Relaxed structures from a DFT study of interstitial H in amorphous In-Ga oxide (In:Ga = 1:5)

They can include metastable forms and reference structures, such as a clean host or a free molecule. Learned potentials proposed many of the starting structures, and made any amorphous part.

A periodic cell (Ga60HIn12O108, charge +1), relaxed in r2SCAN:
181
Lattice="12.9771 0 0 0 12.9771 0 0 0 12.9771" pbc="T T T"
Ga 7.934 1.991 0.051
O 6.505 3.236 0.062
O 4.2 4.393 0.113
Ga 11.443 7.136 0.119
Ga 8.307 9.379 0.093
O 11.264 5.231 0.156
O 12.313 9.977 0.181
O 11.974 2.373 0.344
Ga 12.834 4.065 0.439
Ga 1.724 7.625 0.445
In 10.803 11.394 0.492
O 1.561 3.129 0.577
Ga 4.897 6.02 0.62
O 2.099 12.918 0.699
O 8.409 5.663 0.778
O 5.045 12.203 0.843
Ga 2.516 4.763 0.948
O 9.447 2.714 0.961
O 3.162 6.614 0.978
O 4.03 1.697 1.113
Ga 9.811 4.508 1.146
O 10.168 7.984 1.075
In 7.367 12.096 1.185
O 7.562 8.149 1.338
O 12.916 7.513 1.366
O 4.738 9.335 1.371
Ga 5.585 2.57 1.518
O 1.825 9.217 1.54
O 9.015 10.552 1.505
O 6.992 1.233 1.719
Ga 10.931 1.669 1.726
Ga 2.453 2.237 1.909
Ga 0.006 9.638 1.938
Ga 8.996 6.956 2.066
O 10.733 12.836 2.07
Ga 6.006 8.272 2.234
O 12.906 4.656 2.25
O 5.589 6.414 2.257
O 0.28 11.499 2.429
Ga 1.808 12.407 2.422
Ga 3.291 9.62 2.502
O 3.049 3.916 2.581
Ga 4.878 12.304 2.686
O 9.868 5.337 2.829
O 6.153 3.575 2.925
Ga 0.064 6.407 2.862
O 11.345 10.089 2.986
O 3.271 11.412 3.022
O 6.512 11.462 2.982
Ga 9.548 9.673 3.084
O 1.811 1.118 3.27
O 11.642 2.167 3.34
O 1.874 6.283 3.317
Ga 11.718 11.942 3.493
O 9.084 7.964 3.646
O 4.979 0.797 3.729
Ga 5.838 5.201 3.673
In 7.081 1.849 3.848
O 8.983 2.574 3.887
O 6.287 8.596 3.996
O 0.676 8.672 4.009
O 3.594 8.661 4.057
In 12.411 3.925 4.181
Ga 2.671 4.807 4.189
O 7.375 5.864 4.499
O 12.232 6.06 4.475
Ga 2.122 7.649 4.541
O 8.873 10.609 4.546
In 9.172 4.652 4.714
Ga 7.234 11.452 4.689
Ga 10.377 1.737 4.782
O 4.388 5.186 4.796
Ga 7.656 7.673 4.85
O 10.796 12.901 4.833
O 1.411 3.591 4.869
O 7.536 0.246 5.144
Ga 1.555 1.733 5.052
O 12.827 11.469 5.064
Ga 4.965 9.079 5.33
Ga 12.935 9.681 5.343
Ga 4.748 1.04 5.526
O 5.835 2.512 5.517
O 10.893 3.484 5.554
O 5.856 10.704 5.626
O 2.358 6.455 5.91
O 0.045 1.291 5.99
O 11.45 8.723 6.005
O 2.99 1.292 6.082
Ga 11.695 6.86 6.058
Ga 11.87 12.485 6.341
O 8.353 3.729 6.369
O 8.124 8.478 6.394
O 10.147 5.972 6.493
O 5.529 7.685 6.456
In 9.414 10.037 6.532
O 3.681 9.926 6.556
O 9.867 1.37 6.732
In 4.381 6.019 6.788
Ga 8.228 0.535 6.861
Ga 6.731 3.16 6.945
O 4.991 0.006 7.015
O 0.893 9.674 6.983
Ga 4.847 11.196 7.228
Ga 10 3.163 7.281
O 10.989 11.058 7.253
O 8.179 11.743 7.279
O 12.84 6.576 7.477
O 5.732 4.529 7.694
Ga 1.617 6.165 7.732
Ga 0.059 1.689 7.818
Ga 2.51 9.34 7.8
Ga 3.293 0.823 7.953
O 7.288 1.696 8
O 3.03 4.859 7.95
In 6.88 8.312 8.105
In 12.131 9.551 8.148
O 12.414 12.94 8.103
O 11.803 3.008 8.203
Ga 9.874 6.123 8.322
O 2.713 7.564 8.277
O 5.865 10.273 8.48
O 1.738 1.864 8.559
O 8.217 6.736 8.647
O 3.158 12.096 8.625
O 4.509 2 8.704
O 9.194 4.044 8.748
O 10.796 7.974 8.801
Ga 7.436 11.143 8.854
Ga 4.096 3.768 9.014
O 8.487 9.648 8.969
In 6.941 5.29 9.297
O 5.665 7.013 9.282
O 11.177 5.557 9.604
O 0.381 8.668 9.62
O 2.923 9.636 9.619
Ga 12.289 7.048 9.694
In 6.303 1.375 9.848
Ga 11.89 3.89 9.826
O 1.011 6.153 9.764
Ga 11.885 12.433 9.804
Ga 2.117 7.895 10.137
O 11.663 10.584 10.083
O 7.377 12.448 10.122
O 5.595 3.937 10.214
Ga 2.762 11.379 10.267
Ga 1.623 2.174 10.422
In 9.883 9.043 10.43
O 10.358 0.258 10.533
O 12.896 0.995 10.532
Ga 9.029 3.489 10.512
O 3.01 3.598 10.629
H 4.389 9.501 10.622
O 0.467 3.655 10.783
Ga 4.917 7.288 10.889
O 10.726 3.042 11.002
Ga 1.872 5.074 11.002
O 8.191 5.069 11.008
O 3.245 6.574 10.979
O 7.978 2.102 11.071
O 1.072 11.297 11.092
Ga 8.865 12.407 11.213
O 2.366 0.783 11.37
O 11.63 7.877 11.415
O 4.855 9.083 11.378
Ga 0.028 9.654 11.37
O 5.072 1.423 11.571
Ga 11.478 1.457 11.698
O 8.475 8.087 11.701
O 3.964 11.595 11.668
Ga 5.007 3.28 11.828
O 9.468 10.681 11.841
O 1.468 8.469 11.856
Ga 7.869 6.418 12.194
O 5.98 6.59 12.244
Ga 0.916 12.809 12.193
Ga 3.858 0.333 12.604
O 12.072 12.822 12.611
O 1.155 5.499 12.731
Ga 5.052 10.483 12.739
O 6.887 10.566 12.774
O 8.631 0.194 12.878

A periodic cell (Ga60HIn12O108, charge +1), relaxed in HSE06:
181
Lattice="12.9771 0 0 0 12.9771 0 0 0 12.9771" pbc="T T T"
Ga 7.934 1.99 0.04
O 6.516 3.229 0.069
O 4.216 4.395 0.073
Ga 8.285 9.383 0.095
O 11.253 5.224 0.189
Ga 11.428 7.126 0.152
O 12.29 9.971 0.191
O 11.945 2.386 0.347
Ga 12.818 4.07 0.448
O 1.525 3.111 0.49
Ga 1.707 7.584 0.455
In 10.798 11.393 0.491
Ga 4.869 6.029 0.606
O 1.987 0.153 0.807
O 8.412 5.665 0.76
O 5.046 12.211 0.84
Ga 2.521 4.694 0.892
O 4.047 1.703 1.033
O 9.436 2.701 0.965
O 3.133 6.564 1.001
O 10.173 7.972 1.127
Ga 9.791 4.494 1.152
In 7.356 12.095 1.171
O 7.558 8.152 1.345
O 12.913 7.489 1.389
O 4.734 9.333 1.374
Ga 5.579 2.56 1.515
O 9.012 10.545 1.488
O 1.81 9.176 1.566
O 6.981 1.225 1.721
Ga 10.929 1.649 1.726
Ga 2.375 2.083 1.751
Ga 12.972 9.618 1.934
Ga 8.98 6.939 2.071
O 10.733 12.818 2.078
O 5.586 6.405 2.238
Ga 6 8.264 2.232
O 12.928 4.641 2.257
O 0.274 11.465 2.442
O 3.009 3.797 2.49
Ga 3.281 9.608 2.498
Ga 1.775 12.4 2.474
Ga 4.878 12.296 2.681
O 9.822 5.315 2.831
O 6.136 3.554 2.925
Ga 0.087 6.387 2.881
Ga 9.552 9.634 3.047
O 11.342 10.065 2.978
O 3.263 11.407 2.978
O 6.515 11.459 2.96
O 1.813 1.11 3.291
O 11.624 2.173 3.332
O 1.883 6.24 3.375
Ga 11.706 11.906 3.502
Ga 5.847 5.194 3.646
O 9.061 7.949 3.646
O 4.979 0.772 3.738
In 7.077 1.828 3.839
O 8.966 2.558 3.905
O 6.28 8.566 3.993
Ga 2.689 4.697 4.062
O 0.699 8.639 4.063
O 3.601 8.667 4.052
In 12.419 3.91 4.179
O 7.364 5.849 4.504
O 12.219 6.036 4.466
O 8.889 10.597 4.508
Ga 2.156 7.629 4.559
In 9.171 4.635 4.714
O 4.362 5.139 4.733
Ga 7.252 11.432 4.655
Ga 10.376 1.729 4.778
O 10.825 12.899 4.84
O 1.417 3.583 4.855
Ga 7.646 7.66 4.861
Ga 1.575 1.731 5.05
O 7.538 0.22 5.129
O 12.827 11.441 5.066
Ga 4.966 9.046 5.331
Ga 12.972 9.663 5.387
Ga 4.751 1.038 5.532
O 5.86 2.488 5.514
O 10.898 3.475 5.539
O 5.862 10.683 5.575
O 0.078 1.27 5.996
O 2.45 6.587 5.999
O 11.472 8.711 6.019
O 3.006 1.319 6.093
Ga 11.725 6.847 6.059
Ga 11.897 12.473 6.343
O 8.369 3.738 6.371
O 5.553 7.654 6.447
O 8.13 8.509 6.381
O 10.174 5.968 6.493
In 9.46 10.03 6.471
O 3.708 9.914 6.583
O 9.859 1.372 6.713
In 4.411 5.966 6.711
Ga 8.24 0.513 6.837
Ga 6.751 3.158 6.931
O 0.901 9.711 7.038
O 4.968 12.962 7.014
O 11.01 11.041 7.246
Ga 4.916 11.175 7.167
Ga 10.01 3.157 7.27
O 8.216 11.723 7.263
O 12.88 6.577 7.456
O 5.764 4.537 7.665
Ga 1.658 6.234 7.749
Ga 0.068 1.695 7.809
Ga 2.528 9.386 7.848
Ga 3.29 0.836 7.962
O 7.293 1.679 7.969
O 3.065 4.909 7.96
In 6.907 8.316 8.098
O 12.386 12.966 8.111
O 11.804 3.002 8.191
In 12.136 9.553 8.18
Ga 9.887 6.113 8.311
O 2.695 7.63 8.372
O 5.907 10.277 8.44
O 1.73 1.879 8.571
O 8.223 6.721 8.596
O 4.523 2.018 8.686
O 9.22 4.041 8.738
O 3.076 12.151 8.666
O 10.811 7.988 8.832
Ga 7.475 11.133 8.839
Ga 4.085 3.778 9.016
O 8.486 9.63 9.013
In 6.927 5.322 9.278
O 5.711 7.06 9.318
O 11.186 5.564 9.587
O 0.355 8.696 9.682
O 2.897 9.697 9.675
In 6.333 1.371 9.808
Ga 11.885 3.895 9.802
O 0.996 6.189 9.789
Ga 12.273 7.064 9.759
Ga 11.874 12.458 9.81
O 11.686 10.621 10.101
O 7.404 12.453 10.09
O 5.582 3.987 10.195
Ga 2.095 7.924 10.181
Ga 2.736 11.44 10.303
Ga 1.631 2.193 10.428
O 10.354 0.278 10.542
Ga 9.028 3.512 10.498
In 9.888 9.041 10.452
O 12.91 0.98 10.581
O 2.993 3.619 10.607
O 0.461 3.663 10.747
H 4.27 9.507 10.663
Ga 4.906 7.317 10.892
O 10.724 3.055 10.989
Ga 1.857 5.087 10.989
O 8.175 5.091 10.982
O 3.238 6.6 11.009
O 7.97 2.134 11.057
O 1.091 11.329 11.204
Ga 8.869 12.405 11.207
O 2.376 0.813 11.41
O 11.588 7.85 11.448
O 4.797 9.107 11.392
Ga 0.046 9.701 11.4
O 5.112 1.45 11.512
Ga 11.462 1.475 11.702
O 8.488 8.089 11.726
O 3.957 11.632 11.692
Ga 5.066 3.3 11.809
O 9.469 10.693 11.838
O 1.448 8.474 11.896
Ga 7.852 6.423 12.187
Ga 0.888 12.884 12.226
O 5.967 6.62 12.253
Ga 3.925 0.377 12.552
O 12.037 12.846 12.638
O 1.149 5.494 12.725
Ga 5.041 10.489 12.743
O 6.874 10.568 12.771
O 8.593 0.195 12.86

A periodic cell (Ga60In12O108), relaxed in r2SCAN:
180
Lattice="12.9771 0 0 0 12.9771 0 0 0 12.9771" pbc="T T T"
Ga 7.94 2.02 0.049
O 6.504 3.258 0.056
O 11.287 5.25 0.125
Ga 11.488 7.159 0.093
Ga 8.285 9.404 0.087
O 4.199 4.403 0.151
O 12.35 10.001 0.161
O 11.999 2.367 0.302
Ga 12.863 4.069 0.403
Ga 1.833 7.746 0.434
In 10.828 11.405 0.443
Ga 4.92 6.048 0.593
O 1.576 3.137 0.655
O 2.191 12.749 0.718
O 8.43 5.679 0.769
O 9.467 2.742 0.943
O 5.048 12.209 0.87
Ga 2.516 4.801 0.98
O 3.184 6.64 0.954
Ga 9.843 4.537 1.128
O 10.212 7.979 1.076
O 4.029 1.708 1.154
In 7.33 12.111 1.16
O 12.965 7.558 1.335
O 7.573 8.162 1.346
Ga 5.593 2.591 1.516
O 1.88 9.292 1.542
O 9.021 10.57 1.484
O 4.819 9.473 1.588
O 7.001 1.263 1.716
Ga 10.945 1.695 1.69
Ga 0.027 9.645 1.927
Ga 2.497 2.303 1.995
O 10.782 12.854 2.003
Ga 9.019 6.976 2.057
O 12.869 4.679 2.222
O 5.599 6.427 2.248
Ga 6.026 8.284 2.274
O 0.297 11.517 2.416
Ga 1.839 12.411 2.465
O 3.069 3.98 2.636
Ga 3.309 9.658 2.596
Ga 4.889 12.307 2.715
O 9.877 5.347 2.823
Ga 0.053 6.43 2.819
O 6.149 3.593 2.936
O 11.345 10.112 2.971
O 6.55 11.522 3.007
Ga 9.542 9.707 3.078
O 3.281 11.445 3.141
O 1.816 1.132 3.289
O 11.642 2.182 3.311
O 1.864 6.305 3.26
Ga 11.732 11.96 3.457
O 9.094 7.987 3.639
O 4.992 0.822 3.747
Ga 5.827 5.224 3.677
In 7.068 1.868 3.861
O 8.979 2.58 3.868
O 6.289 8.574 4.047
O 0.651 8.688 3.954
In 12.41 3.946 4.149
O 3.563 8.65 4.129
Ga 2.648 4.871 4.255
O 7.383 5.87 4.495
O 12.234 6.083 4.451
Ga 2.073 7.64 4.524
O 8.867 10.624 4.554
In 9.164 4.65 4.701
Ga 7.231 11.479 4.725
Ga 10.376 1.744 4.752
O 4.399 5.231 4.82
O 10.807 12.915 4.791
O 1.394 3.591 4.86
Ga 7.684 7.673 4.859
O 12.829 11.472 5.039
Ga 1.55 1.741 5.082
O 7.542 0.279 5.164
Ga 12.879 9.678 5.292
Ga 4.972 9.095 5.368
Ga 4.756 1.073 5.543
O 10.902 3.486 5.526
O 5.837 2.552 5.552
O 5.856 10.723 5.658
O 2.27 6.339 5.824
O 0.048 1.28 6.017
Ga 11.656 6.858 6.038
O 11.409 8.715 5.959
O 2.991 1.292 6.098
Ga 11.876 12.498 6.311
O 8.365 3.708 6.356
O 8.122 8.481 6.407
O 10.113 5.963 6.474
O 5.499 7.703 6.513
In 9.402 10.042 6.539
O 3.669 9.95 6.55
O 9.89 1.363 6.718
In 4.324 6.053 6.815
Ga 8.224 0.577 6.877
O 0.871 9.604 6.909
O 5.011 0.025 7.015
Ga 6.732 3.223 6.98
O 10.999 11.054 7.211
Ga 10.043 3.154 7.254
Ga 4.792 11.221 7.293
O 8.2 11.779 7.286
O 12.804 6.553 7.451
O 5.716 4.59 7.736
Ga 1.565 6.086 7.712
Ga 2.485 9.267 7.724
Ga 0.072 1.647 7.874
O 2.991 4.791 7.909
Ga 3.322 0.796 7.972
O 7.3 1.744 8.022
O 2.723 7.476 8.142
In 6.871 8.349 8.119
In 12.132 9.559 8.123
O 12.43 12.889 8.081
O 11.845 3.018 8.18
Ga 9.804 6.028 8.313
O 5.875 10.302 8.49
O 1.773 1.822 8.577
O 8.162 6.706 8.614
O 3.266 12.045 8.637
O 4.521 1.997 8.712
O 9.267 4.05 8.712
O 10.783 7.999 8.773
Ga 7.438 11.176 8.848
Ga 4.072 3.754 9.016
O 8.495 9.678 8.965
In 6.797 5.416 9.42
O 5.664 7.197 9.417
O 2.909 9.533 9.516
O 11.166 5.568 9.589
Ga 12.275 7.052 9.633
O 0.392 8.64 9.559
O 1 6.123 9.714
Ga 11.891 3.898 9.811
Ga 11.896 12.443 9.8
In 6.3 1.406 9.869
Ga 2.139 7.858 10.094
O 11.708 10.594 10.074
O 7.381 12.482 10.116
O 5.582 3.913 10.221
Ga 2.913 11.202 10.27
O 12.849 1.077 10.376
Ga 1.598 2.167 10.441
In 9.889 9.044 10.419
O 10.36 0.262 10.527
Ga 9.025 3.514 10.477
O 3.005 3.589 10.634
O 0.46 3.667 10.79
O 3.26 6.532 10.886
O 10.719 3.055 10.982
Ga 1.887 5.091 10.995
O 8.214 5.102 10.978
Ga 4.852 7.517 11.002
O 7.984 2.133 11.066
O 1.184 11.234 11.077
Ga 8.862 12.429 11.209
Ga 0.048 9.644 11.329
O 11.623 7.902 11.383
O 2.302 0.846 11.483
O 5.054 1.448 11.591
Ga 11.522 1.473 11.648
O 4.059 11.664 11.623
O 8.477 8.107 11.705
Ga 4.968 3.299 11.843
O 1.41 8.398 11.806
O 9.476 10.701 11.822
O 4.4 8.95 11.917
Ga 7.872 6.433 12.193
O 5.993 6.528 12.184
Ga 1.006 12.684 12.245
O 12.147 12.795 12.495
Ga 3.867 0.333 12.625
O 1.169 5.463 12.722
Ga 5.015 10.438 12.74
O 6.869 10.575 12.744
O 8.618 0.214 12.871

A periodic cell (Ga60HIn12O108, net moment 1 μB), relaxed in r2SCAN:
181
Lattice="12.9771 0 0 0 12.9771 0 0 0 12.9771" pbc="T T T"
Ga 7.912 2.002 0.055
O 6.461 3.224 0.051
Ga 11.439 7.219 0.133
Ga 2.616 8.181 0.108
Ga 8.32 9.323 0.13
O 12.339 9.99 0.134
O 4.164 4.346 0.163
O 11.246 5.292 0.153
O 11.964 2.376 0.291
Ga 12.833 4.069 0.417
In 10.82 11.374 0.48
Ga 4.97 5.937 0.628
O 1.552 3.126 0.656
O 2.166 12.693 0.681
O 8.371 5.663 0.756
O 9.436 2.743 0.943
O 3.259 6.646 0.881
O 9.979 8.047 0.889
O 5.019 12.179 0.88
Ga 2.463 4.859 0.958
Ga 9.807 4.547 1.121
O 4 1.656 1.173
In 7.315 12.068 1.166
O 7.475 8.132 1.359
Ga 5.56 2.557 1.518
O 12.633 7.663 1.543
O 1.948 9.295 1.482
O 8.967 10.58 1.512
O 6.973 1.233 1.72
Ga 10.925 1.694 1.685
O 4.755 9.471 1.665
Ga 0.037 9.545 1.878
Ga 2.481 2.325 1.988
Ga 8.944 6.989 2.03
O 10.774 12.853 2.006
O 12.85 4.67 2.229
O 5.589 6.382 2.287
Ga 5.954 8.25 2.319
O 0.294 11.443 2.408
Ga 1.796 12.406 2.434
O 3.057 4.008 2.607
Ga 3.244 9.687 2.7
Ga 4.858 12.322 2.728
O 9.83 5.385 2.807
Ga 0.024 6.425 2.807
O 6.128 3.571 2.93
O 11.297 10.121 2.941
O 6.508 11.517 3.02
Ga 9.508 9.733 3.11
O 1.848 6.3 3.24
O 3.245 11.481 3.176
O 1.788 1.127 3.261
O 11.624 2.185 3.304
Ga 11.727 11.93 3.445
O 9.076 7.993 3.618
Ga 5.819 5.185 3.71
O 4.976 0.833 3.754
In 7.056 1.86 3.858
O 8.965 2.576 3.86
O 0.732 8.76 3.959
O 6.274 8.551 4.078
In 12.412 3.934 4.157
Ga 2.631 4.862 4.235
O 3.566 8.619 4.164
O 7.371 5.854 4.518
O 12.257 6.063 4.474
Ga 2.06 7.611 4.523
O 8.825 10.621 4.588
Ga 10.364 1.735 4.738
In 9.158 4.647 4.693
Ga 7.194 11.479 4.734
O 1.397 3.569 4.847
O 4.378 5.203 4.834
O 10.786 12.903 4.773
Ga 7.691 7.657 4.86
O 12.815 11.476 5.037
Ga 1.538 1.716 5.058
O 7.508 0.276 5.173
Ga 12.91 9.687 5.304
Ga 4.967 9.071 5.401
O 10.883 3.483 5.518
Ga 4.742 1.075 5.551
O 5.822 2.553 5.556
O 5.843 10.705 5.683
O 2.247 6.31 5.822
O 0.027 1.278 5.989
Ga 11.648 6.841 6.038
O 11.445 8.702 5.964
O 2.971 1.271 6.09
O 8.348 3.699 6.346
Ga 11.838 12.487 6.298
O 8.107 8.459 6.418
O 10.089 5.967 6.471
O 5.471 7.68 6.549
O 3.657 9.935 6.567
In 9.347 10.05 6.578
O 9.869 1.355 6.705
In 4.297 6.026 6.818
Ga 8.202 0.579 6.879
O 0.866 9.642 6.942
O 4.989 0.014 7.017
Ga 6.722 3.22 6.983
Ga 10.021 3.147 7.242
O 10.971 11.041 7.205
Ga 4.776 11.211 7.302
O 8.165 11.788 7.306
O 12.776 6.522 7.463
O 5.69 4.573 7.746
Ga 1.535 6.056 7.703
Ga 2.474 9.261 7.744
Ga 0.053 1.642 7.837
O 2.965 4.773 7.922
Ga 3.299 0.775 7.965
O 7.28 1.74 8.029
O 2.679 7.459 8.137
In 6.847 8.329 8.133
In 12.095 9.527 8.105
O 12.387 12.898 8.062
O 11.82 3.003 8.158
Ga 9.778 6.034 8.312
O 5.855 10.287 8.503
O 1.748 1.791 8.562
O 8.119 6.684 8.619
O 3.252 12.022 8.642
O 4.493 1.971 8.72
O 9.244 4.036 8.705
O 10.741 7.967 8.775
O 8.489 9.677 8.944
Ga 7.413 11.169 8.864
Ga 4.047 3.728 9.021
In 6.763 5.389 9.431
O 5.604 7.173 9.425
O 0.353 8.618 9.547
O 2.926 9.493 9.545
O 11.134 5.547 9.594
Ga 12.238 7.03 9.649
O 0.976 6.106 9.721
Ga 11.864 3.878 9.788
Ga 11.859 12.421 9.774
In 6.283 1.395 9.877
Ga 2.079 7.814 10.059
O 11.671 10.574 10.052
O 7.356 12.46 10.142
O 5.559 3.875 10.229
Ga 2.877 11.186 10.265
O 12.841 1.018 10.398
Ga 1.58 2.129 10.423
In 9.866 9.04 10.424
O 10.337 0.239 10.527
Ga 9.009 3.488 10.467
O 2.99 3.564 10.646
O 0.45 3.627 10.717
H 6.393 9.001 10.844
O 3.229 6.539 10.909
O 10.704 3.026 10.965
Ga 1.838 5.054 11.005
O 8.19 5.073 10.971
Ga 4.825 7.495 11.031
O 7.965 2.115 11.069
O 1.152 11.207 11.056
Ga 8.849 12.402 11.225
Ga 0.019 9.608 11.325
O 2.297 0.794 11.447
O 11.594 7.907 11.386
O 5.023 1.4 11.594
Ga 11.503 1.449 11.649
O 8.369 8.104 11.631
O 4.035 11.57 11.646
Ga 4.907 3.253 11.839
O 1.387 8.365 11.788
O 9.453 10.675 11.849
Ga 7.856 6.418 12.167
O 5.968 6.51 12.188
O 4.19 8.821 12.175
Ga 0.963 12.665 12.214
O 12.117 12.788 12.527
Ga 3.83 0.29 12.621
O 1.107 5.397 12.702
Ga 4.978 10.431 12.848
O 6.825 10.478 12.781
O 8.579 0.193 12.877

A periodic cell (Ga60HIn12O108, net moment 1 μB), relaxed in HSE06:
181
Lattice="12.9771 0 0 0 12.9771 0 0 0 12.9771" pbc="T T T"
Ga 7.915 1.997 0.053
O 6.462 3.202 0.062
O 4.17 4.344 0.144
Ga 2.615 8.181 0.115
Ga 8.315 9.314 0.146
O 12.336 9.999 0.128
O 11.24 5.292 0.183
Ga 11.43 7.215 0.154
O 11.949 2.392 0.283
Ga 12.826 4.072 0.438
In 10.824 11.378 0.472
Ga 4.957 5.933 0.636
O 1.54 3.114 0.661
O 8.376 5.668 0.744
O 2.153 12.717 0.674
O 9.433 2.737 0.945
Ga 2.466 4.832 0.923
O 3.244 6.629 0.867
O 9.98 8.043 0.918
O 5.02 12.179 0.879
Ga 9.794 4.542 1.129
O 4.005 1.657 1.164
In 7.313 12.061 1.166
O 7.475 8.132 1.383
Ga 5.57 2.532 1.528
O 1.948 9.281 1.499
O 8.97 10.58 1.506
O 12.633 7.667 1.555
O 6.978 1.221 1.733
Ga 10.931 1.687 1.675
O 4.752 9.46 1.673
Ga 0.033 9.55 1.863
Ga 2.484 2.316 1.976
Ga 8.937 6.981 2.037
O 10.785 12.848 2
O 12.864 4.683 2.236
O 5.579 6.377 2.29
Ga 5.951 8.245 2.333
O 0.304 11.432 2.42
Ga 1.797 12.406 2.419
O 3.054 4.002 2.582
Ga 3.245 9.687 2.708
Ga 4.861 12.322 2.722
O 9.794 5.372 2.813
Ga 0.042 6.436 2.822
O 6.126 3.555 2.934
O 11.296 10.121 2.924
O 6.507 11.517 3.013
Ga 9.512 9.725 3.097
O 3.246 11.484 3.154
O 1.798 1.123 3.253
O 11.609 2.203 3.29
O 1.858 6.301 3.263
Ga 11.731 11.917 3.443
O 9.071 7.995 3.62
Ga 5.832 5.176 3.701
O 4.981 0.826 3.754
In 7.06 1.847 3.86
O 8.953 2.574 3.878
O 0.74 8.734 4.003
In 12.414 3.935 4.149
O 6.264 8.524 4.093
Ga 2.638 4.849 4.208
O 3.568 8.632 4.176
O 7.373 5.85 4.521
O 12.251 6.051 4.467
Ga 2.081 7.606 4.543
O 8.822 10.615 4.576
Ga 10.366 1.737 4.731
In 9.155 4.638 4.699
Ga 7.188 11.468 4.723
O 1.399 3.566 4.821
O 4.383 5.174 4.815
O 10.809 12.912 4.766
Ga 7.698 7.654 4.863
Ga 1.554 1.719 5.047
O 12.801 11.452 5.037
O 7.501 0.261 5.169
Ga 12.92 9.672 5.333
Ga 4.968 9.058 5.421
Ga 4.747 1.081 5.545
O 10.888 3.479 5.505
O 5.846 2.54 5.559
O 5.836 10.698 5.67
O 2.287 6.317 5.84
O 0.056 1.262 5.98
Ga 11.66 6.826 6.039
O 11.458 8.684 5.98
O 2.985 1.296 6.086
Ga 11.841 12.469 6.292
O 8.357 3.708 6.355
O 8.098 8.478 6.414
O 10.099 5.961 6.468
O 5.454 7.668 6.578
O 3.658 9.931 6.582
In 9.348 10.056 6.559
O 9.854 1.357 6.685
In 4.314 5.987 6.783
Ga 8.199 0.572 6.869
O 4.974 0.01 7.003
Ga 6.735 3.216 6.985
O 0.856 9.669 6.978
Ga 10.029 3.138 7.231
O 10.976 11.017 7.193
Ga 4.779 11.21 7.293
O 8.184 11.784 7.308
O 12.792 6.502 7.445
O 5.706 4.571 7.742
Ga 1.549 6.075 7.707
Ga 0.058 1.637 7.814
Ga 2.468 9.277 7.762
O 2.988 4.797 7.935
Ga 3.312 0.776 7.96
O 7.275 1.728 8.024
O 11.823 2.989 8.141
In 6.859 8.328 8.136
In 12.083 9.512 8.119
O 12.348 12.915 8.052
O 2.653 7.485 8.166
Ga 9.775 6.013 8.303
O 5.873 10.292 8.477
O 1.745 1.768 8.552
O 8.112 6.66 8.577
O 4.502 1.974 8.723
O 9.269 4.024 8.701
O 3.265 12.032 8.651
O 10.742 7.971 8.805
Ga 7.427 11.163 8.858
Ga 4.044 3.727 9.03
O 8.486 9.669 8.962
In 6.748 5.409 9.426
O 5.668 7.221 9.495
O 11.136 5.544 9.579
O 0.332 8.623 9.574
O 2.908 9.51 9.559
O 0.959 6.119 9.728
Ga 12.221 7.035 9.696
Ga 11.854 3.871 9.763
Ga 11.847 12.425 9.764
In 6.291 1.384 9.873
Ga 2.063 7.822 10.064
O 11.676 10.586 10.05
O 7.369 12.459 10.129
O 5.542 3.909 10.232
Ga 2.877 11.2 10.27
O 12.85 0.988 10.413
Ga 1.585 2.126 10.405
In 9.86 9.039 10.439
O 10.338 0.238 10.542
Ga 9.007 3.497 10.46
O 2.972 3.565 10.628
O 0.446 3.614 10.669
H 6.301 9.37 10.77
O 10.702 3.021 10.947
O 3.213 6.54 10.902
Ga 1.816 5.044 10.982
O 8.177 5.083 10.952
O 7.952 2.135 11.064
Ga 4.803 7.472 11.054
O 1.157 11.218 11.068
Ga 8.85 12.399 11.225
Ga 0.031 9.627 11.324
O 2.302 0.802 11.441
O 11.578 7.894 11.408
O 5.026 1.403 11.578
Ga 11.508 1.454 11.643
O 8.388 8.103 11.655
O 4.032 11.568 11.656
Ga 4.934 3.25 11.84
O 1.389 8.377 11.797
O 9.46 10.684 11.85
Ga 7.849 6.42 12.16
O 5.963 6.523 12.215
O 4.195 8.814 12.187
Ga 0.956 12.688 12.199
O 12.115 12.807 12.549
Ga 3.829 0.292 12.613
O 1.101 5.366 12.685
O 6.824 10.472 12.802
O 8.546 0.192 12.866
Ga 4.977 10.429 12.854
